Relaxed structures from a DFT study of Pb on Al's site at the top of the slip by 1/6[11-2] on (111) in Al (Fm-3m)

They can include metastable forms and reference structures, such as a clean host or a free molecule. Learned potentials proposed many of the starting structures, and made any amorphous part.

A guest at one site (Al119Pb), relaxed in r2SCAN with the slip held:
120
Lattice="8.4746 -4.8928 0 0 9.7857 0 -0.5367 1.3211 23.1766" pbc="T T T"
Al 5.65 -1.632 1.088
Al 1.412 0.815 1.087
Al 4.238 0.815 1.087
Al 7.064 0.815 1.088
Al 0.001 3.262 1.086
Al 2.824 3.263 1.087
Al 5.649 3.261 1.086
Al 1.412 5.709 1.087
Al 4.238 5.709 1.088
Al 7.061 5.708 1.087
Al 0 8.154 1.087
Al 2.825 8.155 1.085
Al 4.239 -0.817 3.379
Al 7.069 -0.819 3.38
Al -0.003 1.63 3.379
Al 2.824 1.631 3.379
Al 5.653 1.629 3.379
Al 1.412 4.08 3.379
Al 4.237 4.08 3.379
Al 7.056 4.074 3.378
Al 0.001 6.524 3.389
Al 2.825 6.531 3.379
Al 5.65 6.525 3.389
Al 1.41 8.968 3.379
Al 7.069 -2.45 5.693
Al 2.824 -0.004 5.671
Al 5.668 -0.011 5.667
Al 1.409 2.448 5.671
Al 4.238 2.447 5.669
Al 7.057 2.441 5.688
Al 0.009 4.889 5.692
Al 2.825 4.914 5.667
Al 5.642 4.891 5.689
Al 1.413 7.347 5.693
Al 4.238 7.349 5.692
Al -0.018 9.775 5.666
Al 1.36 0.785 7.917
Al 4.289 0.786 7.917
Al 2.825 3.321 7.917
Al 5.67 -1.636 7.997
Al 7.083 0.798 7.989
Al 0.02 3.25 8.019
Al 5.633 3.252 8
Al 1.418 5.728 7.997
Al 4.232 5.735 7.989
Al 7.041 5.694 7.989
Al -0.022 8.144 7.989
Al 2.825 8.178 8.019
Al 7.069 -0.822 10.336
Al -0.114 1.604 10.337
Al 5.768 1.63 10.32
Al 7.049 4.07 10.324
Al 4.295 4.18 10.32
Al 0.005 6.514 10.329
Al 2.823 6.533 10.335
Al 5.644 6.533 10.329
Al 1.331 8.886 10.337
Al 4.294 -0.893 10.356
Pb 2.834 1.636 10.375
Al 1.374 4.165 10.355
Al 7.953 -1.938 12.736
Al 6.524 0.5 12.739
Al 5.108 2.949 12.738
Al 7.932 2.951 12.73
Al 3.695 5.4 12.739
Al 6.522 5.394 12.73
Al 2.299 7.857 12.736
Al 5.131 -1.958 12.761
Al 0.857 0.495 12.77
Al 0.869 5.422 12.76
Al 3.731 0.456 12.885
Al 2.26 3.002 12.885
Al 7.932 -3.57 15.064
Al 3.703 -1.15 15.103
Al 6.526 -1.123 15.066
Al 2.281 1.316 15.1
Al 5.127 1.329 15.094
Al 7.933 1.328 15.064
Al 0.855 3.782 15.103
Al 3.715 3.776 15.094
Al 6.528 3.769 15.056
Al 2.29 6.214 15.066
Al 5.117 6.206 15.064
Al 0.874 8.654 15.064
Al 6.525 -2.756 17.37
Al 2.285 -0.314 17.381
Al 5.116 -0.311 17.376
Al 7.932 -0.305 17.38
Al 0.87 2.136 17.38
Al 3.7 2.136 17.38
Al 6.53 2.141 17.375
Al 2.288 4.586 17.376
Al 5.119 4.584 17.375
Al 7.938 4.583 17.367
Al 0.876 7.029 17.369
Al 3.702 7.022 17.38
Al 5.114 -1.942 19.673
Al 7.936 -1.94 19.673
Al 0.874 0.505 19.673
Al 3.701 0.504 19.674
Al 6.524 0.507 19.675
Al 2.287 2.953 19.672
Al 5.115 2.952 19.673
Al 7.939 2.953 19.673
Al 0.875 5.4 19.673
Al 3.702 5.397 19.675
Al 6.527 5.399 19.673
Al 2.288 7.843 19.674
Al 7.937 -3.572 21.967
Al 3.701 -1.126 21.966
Al 6.525 -1.126 21.967
Al 2.288 1.321 21.965
Al 5.114 1.321 21.968
Al 7.938 1.322 21.966
Al 0.875 3.768 21.965
Al 3.701 3.767 21.966
Al 6.526 3.768 21.967
Al 2.288 6.215 21.968
Al 5.113 6.214 21.967
Al 0.876 8.66 21.967

A guest at one site (Al119Pb), relaxed in r2SCAN with the slip held:
120
Lattice="8.4746 -4.8928 0 0 9.7857 0 -0.5367 1.3211 23.1766" pbc="T T T"
Al 5.656 -1.635 1.072
Al 1.412 0.816 1.074
Al 4.241 0.814 1.073
Al 7.062 0.815 1.082
Al -0.001 3.265 1.073
Al 2.825 3.265 1.073
Al 5.643 3.258 1.072
Al 1.413 5.716 1.072
Al 4.238 5.709 1.083
Al 7.059 5.707 1.073
Al -0.003 8.153 1.073
Al 2.827 8.153 1.073
Al 4.257 -0.827 3.356
Al 7.07 -0.818 3.383
Al -0.003 1.633 3.358
Al 2.828 1.633 3.358
Al 5.644 1.626 3.383
Al 1.412 4.1 3.356
Al 4.229 4.075 3.383
Al 7.042 4.066 3.356
Al -0.001 6.531 3.383
Al 2.826 6.531 3.383
Al 5.656 6.52 3.383
Al 1.413 8.966 3.358
Al 2.882 -0.032 5.6
Al 1.413 2.511 5.6
Al -0.057 9.753 5.599
Al 7.078 -2.454 5.705
Al 5.668 -0.014 5.69
Al 4.221 2.437 5.704
Al 7.042 2.437 5.688
Al 0.004 4.913 5.691
Al 2.822 4.915 5.689
Al 5.631 4.88 5.688
Al 4.257 7.332 5.691
Al 1.413 7.357 5.705
Al 5.648 -1.629 8.021
Pb 1.415 0.817 8.027
Al 4.342 0.815 8.024
Al 7.064 0.812 8.014
Al 5.649 3.261 8.011
Al -0.053 3.351 8.027
Al 2.877 3.353 8.024
Al 1.413 5.706 8.021
Al 4.235 5.711 8.014
Al 6.958 5.711 8.016
Al -0.05 8.063 8.016
Al 2.875 8.064 8.028
Al 7.078 4.087 10.327
Al 0 6.493 10.35
Al 5.623 6.539 10.35
Al 4.218 -0.8 10.352
Al 7.041 -0.814 10.37
Al 5.682 1.648 10.35
Al 1.417 4.053 10.352
Al 4.267 4.096 10.35
Al 2.816 6.505 10.37
Al -0.06 1.652 10.474
Al 2.891 1.669 10.474
Al 1.401 8.909 10.473
Al 5.113 -1.937 12.745
Al 6.522 0.516 12.748
Al 5.102 2.946 12.737
Al 7.94 2.955 12.729
Al 0.879 5.397 12.745
Al 3.709 5.391 12.748
Al 6.529 5.399 12.729
Al 7.924 -1.916 12.792
Al 0.885 0.511 12.789
Al 3.703 0.485 12.789
Al 2.272 2.964 12.789
Al 2.302 7.821 12.791
Al 7.932 -3.572 15.071
Al 3.705 -1.131 15.079
Al 6.519 -1.12 15.071
Al 2.288 1.321 15.08
Al 5.116 1.325 15.064
Al 7.938 1.324 15.056
Al 0.873 3.774 15.079
Al 3.706 3.768 15.064
Al 6.526 3.768 15.05
Al 2.29 6.206 15.071
Al 5.116 6.213 15.056
Al 0.872 8.655 15.071
Al 6.524 -2.756 17.362
Al 2.287 -0.312 17.367
Al 5.113 -0.307 17.367
Al 7.936 -0.306 17.364
Al 0.873 2.137 17.365
Al 3.703 2.137 17.364
Al 6.526 2.138 17.361
Al 2.29 4.582 17.367
Al 5.115 4.583 17.36
Al 7.936 4.582 17.362
Al 0.875 7.028 17.363
Al 3.703 7.026 17.365
Al 5.113 -1.941 19.661
Al 7.937 -1.94 19.659
Al 0.875 0.505 19.66
Al 3.701 0.505 19.662
Al 6.526 0.507 19.661
Al 2.289 2.951 19.66
Al 5.113 2.952 19.66
Al 7.937 2.952 19.66
Al 0.876 5.399 19.662
Al 3.701 5.398 19.661
Al 6.525 5.398 19.66
Al 2.289 7.844 19.66
Al 7.937 -3.572 21.954
Al 3.701 -1.127 21.955
Al 6.526 -1.125 21.953
Al 2.289 1.32 21.955
Al 5.114 1.321 21.955
Al 7.937 1.323 21.955
Al 0.875 3.769 21.954
Al 3.701 3.767 21.953
Al 6.525 3.766 21.954
Al 2.289 6.215 21.955
Al 5.112 6.214 21.955
Al 0.876 8.66 21.952

A guest at one site (Al119Pb), relaxed in r2SCAN with the slip held:
120
Lattice="8.4746 -4.8928 0 0 9.7857 0 -0.5367 1.3211 23.1766" pbc="T T T"
Al 5.656 -1.636 1.078
Al 1.412 0.812 1.054
Al 4.257 0.804 1.052
Al 7.07 0.812 1.078
Al -0.003 3.263 1.054
Al 2.827 3.263 1.054
Al 5.644 3.257 1.078
Al 1.413 5.731 1.052
Al 4.23 5.705 1.078
Al 7.042 5.697 1.052
Al -0.001 8.163 1.078
Al 2.826 8.163 1.078
Al -0.057 1.598 3.292
Al 2.882 1.599 3.292
Al 1.413 4.142 3.292
Al 4.258 -0.824 3.381
Al 7.077 -0.824 3.396
Al 5.668 1.617 3.381
Al 4.222 4.069 3.396
Al 7.042 4.069 3.382
Al 0.003 6.546 3.381
Al 2.822 6.546 3.381
Al 5.632 6.51 3.382
Al 1.412 8.987 3.396
Al 6.958 -2.445 5.715
Al 2.877 -0.09 5.715
Al 5.65 0.001 5.714
Pb 1.411 2.445 5.72
Al 4.341 2.447 5.713
Al 7.062 2.446 5.713
Al 5.65 4.893 5.714
Al -0.051 4.983 5.714
Al 2.877 4.982 5.713
Al 1.413 7.339 5.714
Al 4.237 7.339 5.713
Al -0.051 9.695 5.715
Al 5.629 -1.615 8.043
Al 4.221 0.825 8.03
Al 7.039 0.825 8.044
Al 5.669 3.276 8.043
Al 1.412 5.689 8.029
Al 4.259 5.718 8.043
Al 7.079 5.718 8.029
Al 0.004 8.129 8.043
Al 2.822 8.13 8.044
Al 1.414 0.747 8.142
Al -0.059 3.298 8.141
Al 2.885 3.296 8.14
Al 4.227 -0.812 10.357
Al 7.038 -0.806 10.39
Al -0.005 1.628 10.389
Al 2.828 1.63 10.389
Al 5.645 1.636 10.359
Al 1.414 4.081 10.388
Al 4.264 4.093 10.385
Al 7.071 4.08 10.353
Al -0.002 6.514 10.357
Al 2.828 6.517 10.359
Al 5.656 6.529 10.354
Al 1.409 8.945 10.39
Al 5.114 -1.94 12.739
Al 5.113 2.949 12.748
Al 7.939 2.953 12.739
Al 3.698 5.4 12.748
Al 6.525 5.398 12.739
Al 7.936 -1.937 12.756
Al 0.877 0.503 12.756
Al 3.703 0.501 12.75
Al 6.523 0.513 12.753
Al 2.286 2.951 12.757
Al 0.873 5.403 12.75
Al 2.294 7.839 12.752
Al 7.936 -3.573 15.055
Al 3.702 -1.127 15.055
Al 6.524 -1.125 15.054
Al 2.289 1.319 15.058
Al 5.113 1.322 15.057
Al 7.937 1.323 15.054
Al 0.875 3.768 15.057
Al 3.702 3.768 15.054
Al 6.526 3.768 15.052
Al 2.289 6.213 15.057
Al 5.114 6.214 15.052
Al 0.876 8.659 15.054
Al 7.937 -0.31 17.35
Al 6.525 -2.757 17.351
Al 2.289 -0.31 17.351
Al 5.113 -0.31 17.351
Al 0.875 2.136 17.35
Al 3.701 2.137 17.352
Al 6.526 2.137 17.351
Al 2.289 4.582 17.351
Al 5.113 4.583 17.351
Al 7.937 4.583 17.35
Al 0.876 7.03 17.352
Al 3.701 7.029 17.351
Al 5.112 -1.941 19.649
Al 7.937 -1.941 19.648
Al 0.876 0.506 19.647
Al 3.701 0.504 19.649
Al 6.526 0.506 19.648
Al 2.288 2.951 19.649
Al 5.114 2.952 19.65
Al 7.937 2.953 19.649
Al 0.875 5.4 19.648
Al 3.701 5.398 19.648
Al 6.525 5.398 19.648
Al 2.289 7.846 19.649
Al 7.935 -3.574 21.941
Al 6.522 -1.126 21.941
Al 2.29 1.319 21.942
Al 5.12 1.318 21.941
Al 7.937 1.324 21.942
Al 0.875 3.768 21.942
Al 3.704 3.766 21.942
Al 2.288 6.217 21.942
Al 5.107 6.21 21.941
Al 0.876 8.668 21.941
Al 3.701 -1.125 21.951
Al 6.526 3.768 21.951

A guest at one site (Al119Pb), relaxed in r2SCAN with the slip held:
120
Lattice="8.4746 -4.8928 0 0 9.7857 0 -0.5367 1.3211 23.1766" pbc="T T T"
Al 1.355 0.782 0.986
Al 4.295 0.783 0.985
Al 2.825 3.328 0.985
Al 5.671 -1.64 1.075
Al 7.081 0.802 1.075
Al 0.015 3.254 1.09
Al 5.635 3.253 1.09
Al 1.415 5.731 1.075
Al 4.235 5.731 1.075
Al 7.043 5.694 1.076
Al -0.021 8.145 1.075
Al 2.825 8.171 1.089
Al 8.37 -3.262 3.404
Al 4.289 -0.906 3.404
Al 7.062 -0.815 3.404
Pb 2.825 1.631 3.407
Al 5.755 1.631 3.404
Al 7.063 4.078 3.404
Al 1.36 4.168 3.404
Al 4.29 4.168 3.404
Al 0 6.524 3.404
Al 2.825 6.523 3.404
Al 5.649 6.524 3.404
Al 1.36 8.879 3.405
Al 7.044 -2.432 5.737
Al 5.634 0.009 5.722
Al 7.081 2.46 5.736
Al -0.021 4.902 5.736
Al 2.825 4.875 5.722
Al 5.67 4.902 5.736
Al 1.416 7.317 5.737
Al 4.235 7.317 5.737
Al 0.015 9.794 5.723
Al 2.825 -0.066 5.828
Al 1.355 2.479 5.828
Al 4.295 2.479 5.828
Al 5.642 -1.628 8.042
Al 7.056 0.82 8.042
Al 1.41 5.7 8.042
Al 4.239 5.7 8.042
Al 7.068 5.714 8.042
Al 0.008 8.157 8.041
Al 1.41 0.814 8.067
Al 4.24 0.814 8.068
Al -0.02 3.274 8.069
Al 2.825 3.265 8.068
Al 5.67 3.274 8.07
Al 2.825 8.132 8.069
Al 4.237 -0.819 10.365
Al 7.055 -0.812 10.365
Al -0.004 1.633 10.364
Al 2.825 1.631 10.366
Al 5.654 1.633 10.365
Al 1.409 4.078 10.364
Al 4.242 4.08 10.365
Al 7.07 4.082 10.364
Al 0 6.523 10.354
Al 2.824 6.516 10.365
Al 5.65 6.524 10.354
Al 1.412 8.966 10.364
Al 5.115 -1.943 12.737
Al 7.938 -1.939 12.737
Al 0.875 0.505 12.737
Al 3.701 0.504 12.74
Al 6.525 0.506 12.74
Al 2.287 2.952 12.739
Al 5.113 2.952 12.738
Al 7.938 2.951 12.737
Al 0.875 5.401 12.736
Al 3.701 5.398 12.74
Al 6.524 5.4 12.737
Al 2.29 7.845 12.738
Al 7.937 -3.572 15.043
Al 3.701 -1.126 15.043
Al 6.525 -1.126 15.043
Al 2.288 1.321 15.042
Al 5.114 1.321 15.044
Al 7.938 1.322 15.044
Al 0.875 3.768 15.042
Al 3.701 3.767 15.043
Al 6.525 3.767 15.043
Al 2.288 6.215 15.044
Al 5.113 6.214 15.044
Al 0.875 8.66 15.042
Al 6.525 -2.756 17.34
Al 2.288 -0.31 17.338
Al 5.114 -0.311 17.34
Al 7.938 -0.31 17.339
Al 0.875 2.136 17.339
Al 3.701 2.136 17.34
Al 6.527 2.137 17.341
Al 2.288 4.584 17.339
Al 5.113 4.583 17.339
Al 7.938 4.582 17.339
Al 0.875 7.031 17.34
Al 3.701 7.03 17.34
Al 5.113 -1.941 19.645
Al 7.935 -1.942 19.635
Al 0.873 0.504 19.635
Al 3.703 0.503 19.636
Al 6.532 0.502 19.635
Al 2.288 2.952 19.636
Al 5.116 2.95 19.636
Al 7.938 2.952 19.645
Al 0.875 5.402 19.636
Al 3.701 5.401 19.636
Al 6.519 5.395 19.635
Al 2.288 7.852 19.635
Al 7.918 -3.583 21.92
Al 3.702 -1.118 21.945
Al 6.532 -1.13 21.945
Al 2.288 1.318 21.921
Al 5.133 1.31 21.92
Al 7.945 1.318 21.945
Al 0.873 3.769 21.922
Al 3.703 3.769 21.922
Al 6.519 3.763 21.945
Al 2.288 6.237 21.92
Al 5.105 6.211 21.945
Al 0.874 8.668 21.945

A guest at one site (Al119Pb), relaxed in r2SCAN with the slip held:
120
Lattice="8.4746 -4.8928 0 0 9.7857 0 -0.5367 1.3211 23.1766" pbc="T T T"
Al 5.65 -1.631 1.099
Al 8.423 -1.54 1.098
Pb 1.413 0.816 1.101
Al 4.342 0.815 1.098
Al 7.062 0.816 1.099
Al 8.422 3.171 1.099
Al 5.649 3.262 1.099
Al 2.877 3.352 1.098
Al 1.413 5.708 1.099
Al 4.237 5.708 1.099
Al 6.958 5.708 1.099
Al 2.877 8.064 1.099
Al 4.222 -0.807 3.413
Al 7.041 -0.806 3.427
Al 5.669 1.645 3.427
Al 1.412 4.06 3.413
Al 4.258 4.087 3.427
Al 7.077 4.086 3.414
Al 0.003 6.501 3.428
Al 2.822 6.501 3.428
Al 5.631 6.538 3.427
Al -0.058 1.664 3.518
Al 2.883 1.664 3.518
Al 1.412 8.904 3.519
Al 5.644 0.004 5.735
Al 7.07 2.449 5.734
Al -0.001 4.885 5.734
Al 2.826 4.885 5.734
Al 5.656 4.898 5.735
Al 4.23 7.342 5.735
Al 7.042 -2.435 5.76
Al 2.828 -0.002 5.759
Al 1.412 2.45 5.758
Al 4.257 2.458 5.761
Al 1.412 7.316 5.76
Al -0.003 9.784 5.758
Al 5.643 -1.627 8.047
Al 1.412 0.815 8.047
Al 4.241 0.816 8.047
Al 7.062 0.815 8.037
Al -0.003 3.264 8.047
Al 2.828 3.264 8.047
Al 5.656 3.266 8.047
Al 1.412 5.701 8.047
Al 4.237 5.708 8.037
Al 7.059 5.71 8.046
Al 0 8.152 8.047
Al 2.825 8.151 8.047
Al 4.236 -0.816 10.352
Al 7.061 -0.814 10.35
Al 0 1.632 10.35
Al 2.826 1.631 10.351
Al 5.651 1.631 10.351
Al 1.412 4.077 10.353
Al 4.238 4.079 10.351
Al 7.063 4.078 10.352
Al -0.001 6.523 10.351
Al 2.825 6.523 10.35
Al 5.649 6.524 10.35
Al 1.412 8.969 10.35
Al 5.113 -1.941 12.726
Al 7.938 -1.941 12.725
Al 0.876 0.506 12.724
Al 3.701 0.505 12.727
Al 6.526 0.506 12.726
Al 2.289 2.952 12.726
Al 5.113 2.951 12.726
Al 7.937 2.952 12.725
Al 0.876 5.399 12.727
Al 3.7 5.399 12.726
Al 6.525 5.398 12.726
Al 2.289 7.845 12.725
Al 7.937 -3.572 15.031
Al 3.701 -1.127 15.032
Al 6.526 -1.125 15.031
Al 2.289 1.32 15.031
Al 5.114 1.321 15.033
Al 7.937 1.322 15.032
Al 0.875 3.769 15.031
Al 3.7 3.767 15.031
Al 6.525 3.766 15.031
Al 2.289 6.215 15.032
Al 5.112 6.214 15.032
Al 0.876 8.661 15.03
Al 6.522 -2.757 17.326
Al 2.291 -0.312 17.327
Al 5.12 -0.313 17.326
Al 7.937 -0.307 17.327
Al 0.876 2.137 17.327
Al 3.704 2.135 17.327
Al 6.525 2.137 17.336
Al 2.289 4.586 17.327
Al 5.106 4.579 17.326
Al 7.935 4.581 17.326
Al 0.876 7.037 17.326
Al 3.701 7.029 17.336
Al 5.12 -1.946 19.639
Al 7.935 -1.939 19.616
Al 0.876 0.502 19.616
Al 3.72 0.494 19.614
Al 6.533 0.503 19.64
Al 5.107 2.947 19.639
Al 2.291 2.954 19.616
Al 7.937 2.96 19.64
Al 0.876 5.421 19.614
Al 3.693 5.396 19.64
Al 6.506 5.387 19.614
Al 2.289 7.853 19.64
Al 3.722 -1.135 21.943
Al 2.345 1.289 21.853
Al 5.132 1.308 21.943
Al 7.941 1.344 21.943
Al 0.876 3.833 21.853
Al 6.504 3.759 21.943
Al 2.286 6.236 21.943
Al 5.095 6.2 21.944
Al 7.881 6.181 21.854
Al 6.541 -1.134 21.957
Al 3.685 3.759 21.957
Al 0.875 8.677 21.958
